Relaxed structures from a DFT study of Ag at the Σ11 (332)[1-10] symmetric tilt grain boundary in fcc Cu

They can include metastable forms and reference structures, such as a clean host or a free molecule. Learned potentials proposed many of the starting structures, and made any amorphous part.

A bicrystal and its third vector (AgCu247), relaxed in r2SCAN:
248
Lattice="10.1135 0 0 5.0567 11.8591 0.0061 -0.0001 0.0125 24.1677" pbc="T T T"
Cu 1.263 0.135 0.597
Cu 3.792 0.136 0.598
Cu 6.32 0.138 0.599
Cu 8.848 0.136 0.598
Cu 2.528 2.306 0.654
Cu 5.056 2.308 0.655
Cu 7.584 2.308 0.656
Cu 10.113 2.306 0.654
Cu 3.792 4.411 1.07
Cu 6.32 4.411 1.072
Cu 8.848 4.411 1.07
Cu 11.377 4.41 1.068
Cu 5.056 6.715 1.408
Cu 7.584 6.715 1.408
Cu 10.113 6.715 1.407
Cu 12.641 6.715 1.407
Cu 6.32 8.959 1.487
Cu 8.849 8.959 1.487
Cu 11.377 8.96 1.486
Cu 13.905 8.959 1.487
Cu 5.056 10.94 2.372
Cu 7.584 10.94 2.372
Cu 10.113 10.94 2.373
Cu 12.641 10.94 2.373
Cu 1.263 1.3 2.704
Cu 3.792 1.301 2.706
Cu 6.32 1.303 2.707
Cu 8.848 1.301 2.706
Cu 2.528 3.446 2.988
Cu 5.056 3.449 2.993
Cu 7.584 3.449 2.993
Cu 10.113 3.446 2.988
Cu 3.792 5.651 3.296
Cu 6.32 5.652 3.299
Cu 8.848 5.651 3.296
Cu 11.377 5.65 3.293
Cu 5.056 7.885 3.574
Cu 7.584 7.885 3.574
Cu 10.113 7.886 3.572
Cu 12.641 7.886 3.572
Cu 6.32 9.935 4.196
Cu 8.849 9.934 4.196
Cu 11.377 9.935 4.196
Cu 13.905 9.934 4.196
Cu 2.527 0.224 4.626
Cu 5.056 0.225 4.627
Cu 7.585 0.225 4.627
Cu 10.113 0.224 4.626
Cu 1.263 2.402 4.925
Cu 3.792 2.403 4.928
Cu 6.32 2.405 4.932
Cu 8.848 2.403 4.928
Cu 2.528 4.585 5.208
Cu 5.056 4.591 5.218
Cu 7.585 4.591 5.218
Cu 10.113 4.585 5.208
Cu 3.792 6.785 5.519
Cu 6.32 6.785 5.523
Cu 8.848 6.785 5.519
Cu 11.377 6.783 5.514
Cu 5.056 8.895 6.033
Cu 7.584 8.895 6.033
Cu 10.113 8.894 6.032
Cu 12.641 8.894 6.032
Cu 8.846 11.002 6.548
Cu 11.377 11.003 6.547
Cu 13.908 11.002 6.548
Cu 6.32 10.999 6.553
Cu 2.527 1.333 6.854
Cu 5.057 1.333 6.858
Cu 7.584 1.333 6.858
Cu 10.113 1.333 6.854
Cu 3.794 3.516 7.142
Cu 6.32 3.521 7.147
Cu 8.846 3.516 7.142
Cu 11.377 3.514 7.138
Cu 2.529 5.686 7.426
Cu 5.056 5.699 7.447
Cu 7.585 5.7 7.447
Cu 10.112 5.686 7.426
Cu 11.377 7.844 7.865
Cu 3.793 7.857 7.868
Cu 6.32 7.856 7.868
Cu 8.847 7.857 7.868
Cu 5.058 9.905 8.508
Cu 7.582 9.905 8.508
Cu 10.103 9.918 8.484
Cu 12.651 9.918 8.484
Cu 1.263 0.278 8.778
Cu 3.787 0.279 8.776
Cu 6.32 0.272 8.782
Cu 8.853 0.279 8.776
Cu 2.528 2.477 9.078
Cu 5.059 2.473 9.083
Cu 7.581 2.473 9.083
Cu 10.112 2.477 9.078
Cu 3.803 4.606 9.374
Cu 6.32 4.621 9.377
Cu 8.837 4.606 9.374
Cu 11.377 4.608 9.372
Cu 10.078 6.77 9.648
Cu 12.676 6.77 9.648
Cu 5.066 6.841 9.691
Cu 7.574 6.841 9.691
Cu 3.855 8.823 10.604
Cu 6.32 8.829 10.606
Cu 8.785 8.823 10.604
Ag 11.377 8.751 10.674
Cu 5.062 11.089 10.679
Cu 7.578 11.089 10.679
Cu 10.091 11.114 10.681
Cu 12.663 11.114 10.681
Cu 1.264 1.539 11.004
Cu 3.787 1.54 11.007
Cu 6.32 1.533 11.013
Cu 8.853 1.54 11.007
Cu 2.526 3.646 11.43
Cu 5.057 3.636 11.435
Cu 7.583 3.636 11.435
Cu 10.114 3.646 11.43
Cu 3.798 5.813 11.483
Cu 6.32 5.808 11.485
Cu 8.842 5.813 11.483
Cu 11.377 5.83 11.478
Cu 11.377 11.743 12.691
Cu 6.32 11.761 12.691
Cu 8.839 11.763 12.694
Cu 13.915 11.763 12.694
Cu 5.063 9.583 12.751
Cu 7.577 9.583 12.751
Cu 10.084 9.602 12.82
Cu 12.669 9.602 12.82
Cu 3.791 7.472 13.16
Cu 6.32 7.471 13.155
Cu 8.849 7.472 13.16
Cu 11.377 7.465 13.201
Cu 2.527 5.17 13.493
Cu 5.055 5.168 13.497
Cu 7.585 5.168 13.497
Cu 10.114 5.17 13.493
Cu 1.263 2.926 13.571
Cu 3.791 2.924 13.574
Cu 6.32 2.925 13.579
Cu 8.849 2.924 13.574
Cu 5.056 0.947 14.469
Cu 7.584 0.947 14.469
Cu 2.525 0.953 14.475
Cu 10.115 0.953 14.475
Cu 6.32 10.592 14.802
Cu 8.84 10.597 14.815
Cu 11.377 10.594 14.821
Cu 13.913 10.597 14.815
Cu 5.057 8.44 15.082
Cu 7.584 8.44 15.081
Cu 10.109 8.438 15.104
Cu 12.645 8.438 15.104
Cu 3.791 6.233 15.387
Cu 6.32 6.235 15.386
Cu 8.849 6.233 15.387
Cu 11.377 6.227 15.398
Cu 2.528 3.997 15.663
Cu 5.056 3.999 15.665
Cu 7.584 3.999 15.665
Cu 10.112 3.997 15.663
Cu 1.263 1.954 16.301
Cu 3.793 1.952 16.296
Cu 6.32 1.951 16.294
Cu 8.847 1.952 16.296
Cu 5.058 11.665 16.731
Cu 7.582 11.665 16.731
Cu 10.111 11.664 16.733
Cu 12.642 11.664 16.733
Cu 6.32 9.482 17.022
Cu 8.846 9.483 17.03
Cu 11.377 9.482 17.035
Cu 13.907 9.483 17.03
Cu 5.056 7.295 17.306
Cu 7.585 7.295 17.306
Cu 10.112 7.292 17.315
Cu 12.641 7.292 17.315
Cu 3.791 5.1 17.612
Cu 6.32 5.101 17.611
Cu 8.849 5.1 17.612
Cu 11.377 5.097 17.617
Cu 2.529 2.993 18.132
Cu 5.057 2.994 18.131
Cu 7.584 2.994 18.131
Cu 10.111 2.993 18.132
Cu 1.263 0.888 18.653
Cu 3.791 0.887 18.652
Cu 6.32 0.887 18.652
Cu 8.849 0.887 18.652
Cu 5.057 10.551 18.955
Cu 7.583 10.551 18.955
Cu 10.112 10.551 18.957
Cu 12.642 10.551 18.957
Cu 3.792 8.363 19.239
Cu 6.32 8.364 19.235
Cu 8.848 8.363 19.239
Cu 11.377 8.363 19.242
Cu 5.056 6.184 19.535
Cu 7.584 6.184 19.535
Cu 10.112 6.183 19.54
Cu 12.641 6.183 19.54
Cu 3.792 4.035 19.966
Cu 6.32 4.036 19.965
Cu 8.848 4.035 19.966
Cu 11.377 4.034 19.968
Cu 2.528 1.988 20.597
Cu 5.056 1.989 20.597
Cu 7.584 1.988 20.597
Cu 10.112 1.988 20.597
Cu 6.32 11.61 20.873
Cu 8.848 11.61 20.873
Cu 11.377 11.611 20.874
Cu 13.905 11.61 20.873
Cu 5.056 9.405 21.175
Cu 7.584 9.405 21.175
Cu 10.113 9.406 21.177
Cu 12.641 9.406 21.177
Cu 3.792 7.258 21.461
Cu 6.32 7.258 21.459
Cu 8.848 7.258 21.461
Cu 11.377 7.258 21.462
Cu 2.528 5.037 21.792
Cu 5.056 5.038 21.79
Cu 7.584 5.038 21.79
Cu 10.112 5.037 21.792
Cu 3.792 3.06 22.684
Cu 6.32 3.061 22.685
Cu 8.848 3.06 22.684
Cu 11.377 3.06 22.683
Cu 2.527 0.814 22.76
Cu 5.056 0.814 22.76
Cu 7.584 0.814 22.761
Cu 10.113 0.814 22.76
Cu 6.32 10.365 23.096
Cu 8.848 10.366 23.097
Cu 11.377 10.366 23.099
Cu 13.906 10.366 23.097
Cu 5.056 8.261 23.513
Cu 7.584 8.261 23.513
Cu 10.112 8.262 23.513
Cu 12.641 8.262 23.513
Cu 3.792 6.09 23.568
Cu 6.32 6.09 23.568
Cu 8.848 6.09 23.568
Cu 11.377 6.091 23.568

A bicrystal and its third vector (Cu248), relaxed in r2SCAN:
248
Lattice="10.1135 0 0 5.0567 11.8591 0 0 0 24.1362" pbc="T T T"
Cu 1.264 0.139 0.597
Cu 3.793 0.139 0.597
Cu 6.321 0.139 0.597
Cu 8.849 0.139 0.597
Cu 2.528 2.309 0.652
Cu 5.057 2.309 0.652
Cu 7.585 2.309 0.652
Cu 10.113 2.309 0.652
Cu 3.793 4.412 1.07
Cu 6.321 4.412 1.07
Cu 8.849 4.412 1.07
Cu 11.378 4.412 1.07
Cu 5.057 6.717 1.41
Cu 7.585 6.717 1.41
Cu 10.113 6.717 1.41
Cu 12.642 6.717 1.41
Cu 6.321 8.961 1.49
Cu 8.849 8.961 1.49
Cu 11.378 8.961 1.49
Cu 13.906 8.961 1.49
Cu 5.057 10.943 2.372
Cu 7.585 10.943 2.372
Cu 10.113 10.943 2.372
Cu 12.642 10.943 2.372
Cu 1.264 1.305 2.704
Cu 3.793 1.305 2.704
Cu 6.321 1.305 2.704
Cu 8.849 1.305 2.704
Cu 2.528 3.45 2.991
Cu 5.057 3.45 2.991
Cu 7.585 3.45 2.991
Cu 10.113 3.45 2.991
Cu 3.793 5.653 3.298
Cu 6.321 5.653 3.298
Cu 8.849 5.653 3.298
Cu 11.378 5.653 3.298
Cu 5.057 7.887 3.576
Cu 7.585 7.887 3.576
Cu 10.113 7.887 3.576
Cu 12.642 7.887 3.576
Cu 6.321 9.937 4.196
Cu 8.849 9.937 4.196
Cu 11.378 9.937 4.196
Cu 13.906 9.937 4.196
Cu 2.528 0.228 4.624
Cu 5.057 0.228 4.624
Cu 7.585 0.228 4.624
Cu 10.113 0.228 4.624
Cu 1.264 2.407 4.927
Cu 3.793 2.407 4.927
Cu 6.321 2.407 4.927
Cu 8.849 2.407 4.927
Cu 2.528 4.592 5.215
Cu 5.057 4.592 5.215
Cu 7.585 4.592 5.215
Cu 10.113 4.592 5.215
Cu 3.793 6.786 5.522
Cu 6.321 6.786 5.522
Cu 8.849 6.786 5.522
Cu 11.378 6.786 5.522
Cu 5.057 8.894 6.034
Cu 7.585 8.894 6.034
Cu 10.113 8.894 6.034
Cu 12.642 8.894 6.034
Cu 6.321 11.003 6.546
Cu 8.849 11.003 6.546
Cu 11.378 11.003 6.546
Cu 13.906 11.003 6.546
Cu 2.528 1.337 6.853
Cu 5.057 1.337 6.853
Cu 7.585 1.337 6.853
Cu 10.113 1.337 6.853
Cu 3.793 3.522 7.141
Cu 6.321 3.522 7.141
Cu 8.849 3.522 7.141
Cu 11.378 3.522 7.141
Cu 2.528 5.702 7.444
Cu 5.057 5.702 7.444
Cu 7.585 5.702 7.444
Cu 10.113 5.702 7.444
Cu 3.793 7.852 7.872
Cu 6.321 7.852 7.872
Cu 8.849 7.852 7.872
Cu 11.378 7.852 7.872
Cu 5.057 9.902 8.492
Cu 7.585 9.902 8.492
Cu 10.113 9.902 8.492
Cu 12.642 9.902 8.492
Cu 1.264 0.276 8.77
Cu 3.793 0.276 8.77
Cu 6.321 0.276 8.77
Cu 8.849 0.276 8.77
Cu 2.528 2.479 9.077
Cu 5.057 2.479 9.077
Cu 7.585 2.479 9.077
Cu 10.113 2.479 9.077
Cu 3.793 4.625 9.364
Cu 6.321 4.625 9.364
Cu 8.849 4.625 9.364
Cu 11.378 4.625 9.364
Cu 5.057 6.846 9.696
Cu 7.585 6.846 9.696
Cu 10.113 6.846 9.696
Cu 12.642 6.846 9.696
Cu 3.793 8.827 10.578
Cu 6.321 8.827 10.578
Cu 8.849 8.827 10.578
Cu 11.378 8.827 10.578
Cu 5.057 11.072 10.658
Cu 7.585 11.072 10.658
Cu 10.113 11.072 10.658
Cu 12.642 11.072 10.658
Cu 1.264 1.518 10.998
Cu 3.793 1.518 10.998
Cu 6.321 1.518 10.998
Cu 8.849 1.518 10.998
Cu 2.528 3.62 11.417
Cu 5.057 3.62 11.417
Cu 7.585 3.62 11.417
Cu 10.113 3.62 11.417
Cu 3.793 5.791 11.471
Cu 6.321 5.791 11.471
Cu 8.849 5.791 11.471
Cu 11.378 5.791 11.471
Cu 5.057 9.55 12.72
Cu 7.585 9.55 12.72
Cu 10.113 9.55 12.72
Cu 12.642 9.55 12.72
Cu 6.321 11.72 12.665
Cu 8.849 11.72 12.665
Cu 11.378 11.72 12.665
Cu 13.906 11.72 12.665
Cu 3.793 7.447 13.139
Cu 6.321 7.447 13.139
Cu 8.849 7.447 13.139
Cu 11.378 7.447 13.139
Cu 2.528 5.142 13.478
Cu 5.057 5.142 13.478
Cu 7.585 5.142 13.478
Cu 10.113 5.142 13.478
Cu 1.264 2.898 13.558
Cu 3.793 2.898 13.558
Cu 6.321 2.898 13.558
Cu 8.849 2.898 13.558
Cu 2.528 0.916 14.44
Cu 5.057 0.916 14.44
Cu 7.585 0.916 14.44
Cu 10.113 0.916 14.44
Cu 6.321 10.554 14.772
Cu 8.849 10.554 14.772
Cu 11.378 10.554 14.772
Cu 13.906 10.554 14.772
Cu 5.057 8.409 15.059
Cu 7.585 8.409 15.059
Cu 10.113 8.409 15.059
Cu 12.642 8.409 15.059
Cu 3.793 6.206 15.366
Cu 6.321 6.206 15.366
Cu 8.849 6.206 15.366
Cu 11.378 6.206 15.366
Cu 2.528 3.972 15.644
Cu 5.057 3.972 15.644
Cu 7.585 3.972 15.644
Cu 10.113 3.972 15.644
Cu 1.264 1.922 16.264
Cu 3.793 1.922 16.264
Cu 6.321 1.922 16.264
Cu 8.849 1.922 16.264
Cu 5.057 11.631 16.693
Cu 7.585 11.631 16.693
Cu 10.113 11.631 16.693
Cu 12.642 11.631 16.693
Cu 6.321 9.452 16.995
Cu 8.849 9.452 16.995
Cu 11.378 9.452 16.995
Cu 13.906 9.452 16.995
Cu 5.057 7.267 17.283
Cu 7.585 7.267 17.283
Cu 10.113 7.267 17.283
Cu 12.642 7.267 17.283
Cu 3.793 5.073 17.59
Cu 6.321 5.073 17.59
Cu 8.849 5.073 17.59
Cu 11.378 5.073 17.59
Cu 2.528 2.965 18.102
Cu 5.057 2.965 18.102
Cu 7.585 2.965 18.102
Cu 10.113 2.965 18.102
Cu 1.264 0.856 18.614
Cu 3.793 0.856 18.614
Cu 6.321 0.856 18.614
Cu 8.849 0.856 18.614
Cu 5.057 10.522 18.921
Cu 7.585 10.522 18.921
Cu 10.113 10.522 18.921
Cu 12.642 10.522 18.921
Cu 3.793 8.337 19.209
Cu 6.321 8.337 19.209
Cu 8.849 8.337 19.209
Cu 11.378 8.337 19.209
Cu 5.057 6.157 19.512
Cu 7.585 6.157 19.512
Cu 10.113 6.157 19.512
Cu 12.642 6.157 19.512
Cu 3.793 4.007 19.94
Cu 6.321 4.007 19.94
Cu 8.849 4.007 19.94
Cu 11.378 4.007 19.94
Cu 2.528 1.957 20.56
Cu 5.057 1.957 20.56
Cu 7.585 1.957 20.56
Cu 10.113 1.957 20.56
Cu 6.321 11.583 20.838
Cu 8.849 11.583 20.838
Cu 11.378 11.583 20.838
Cu 13.906 11.583 20.838
Cu 5.057 9.38 21.145
Cu 7.585 9.38 21.145
Cu 10.113 9.38 21.145
Cu 12.642 9.38 21.145
Cu 3.793 7.234 21.432
Cu 6.321 7.234 21.432
Cu 8.849 7.234 21.432
Cu 11.378 7.234 21.432
Cu 2.528 5.014 21.764
Cu 5.057 5.014 21.764
Cu 7.585 5.014 21.764
Cu 10.113 5.014 21.764
Cu 3.793 3.032 22.647
Cu 6.321 3.032 22.647
Cu 8.849 3.032 22.647
Cu 11.378 3.032 22.647
Cu 2.528 0.787 22.726
Cu 5.057 0.787 22.726
Cu 7.585 0.787 22.726
Cu 10.113 0.787 22.726
Cu 6.321 10.342 23.066
Cu 8.849 10.342 23.066
Cu 11.378 10.342 23.066
Cu 13.906 10.342 23.066
Cu 3.793 6.068 23.539
Cu 6.321 6.068 23.539
Cu 8.849 6.068 23.539
Cu 11.378 6.068 23.539
Cu 5.057 8.239 23.485
Cu 7.585 8.239 23.485
Cu 10.113 8.239 23.485
Cu 12.642 8.239 23.485

A bicrystal and its third vector (Cu62), relaxed in r2SCAN:
62
Lattice="2.5284 0 0 0 11.8591 0 0 0 24.1303" pbc="T T T"
Cu 1.264 0.142 0.595
Cu 0 2.314 0.649
Cu 1.264 4.417 1.076
Cu 0 6.719 1.413
Cu 1.264 8.963 1.496
Cu 0 10.947 2.371
Cu 1.264 1.308 2.701
Cu 0 3.451 2.992
Cu 1.264 5.653 3.3
Cu 0 7.885 3.579
Cu 1.264 9.936 4.193
Cu 0 0.229 4.621
Cu 1.264 2.408 4.926
Cu 0 4.592 5.216
Cu 1.264 6.785 5.523
Cu 0 8.894 6.033
Cu 1.264 11.004 6.542
Cu 0 1.337 6.849
Cu 1.264 3.522 7.14
Cu 0 5.701 7.444
Cu 1.264 7.853 7.872
Cu 0 9.904 8.486
Cu 1.264 0.276 8.765
Cu 0 2.479 9.073
Cu 1.264 4.622 9.364
Cu 0 6.841 9.694
Cu 1.264 8.826 10.569
Cu 0 11.069 10.652
Cu 1.264 1.512 10.989
Cu 0 3.615 11.416
Cu 1.264 5.787 11.47
Cu 0 9.545 12.714
Cu 1.264 11.717 12.66
Cu 1.264 7.442 13.141
Cu 0 5.14 13.478
Cu 1.264 2.896 13.561
Cu 0 0.912 14.436
Cu 1.264 10.551 14.766
Cu 0 8.409 15.057
Cu 1.264 6.206 15.365
Cu 0 3.974 15.644
Cu 1.264 1.923 16.259
Cu 0 11.63 16.686
Cu 1.264 9.451 16.991
Cu 0 7.267 17.281
Cu 1.264 5.074 17.588
Cu 0 2.965 18.098
Cu 1.264 0.856 18.607
Cu 0 10.522 18.914
Cu 1.264 8.337 19.205
Cu 0 6.158 19.509
Cu 1.264 4.006 19.937
Cu 0 1.955 20.551
Cu 1.264 11.583 20.83
Cu 0 9.38 21.139
Cu 1.264 7.237 21.429
Cu 0 5.018 21.759
Cu 1.264 3.034 22.634
Cu 0 0.79 22.717
Cu 1.264 10.347 23.054
Cu 1.264 6.072 23.535
Cu 0 8.244 23.481
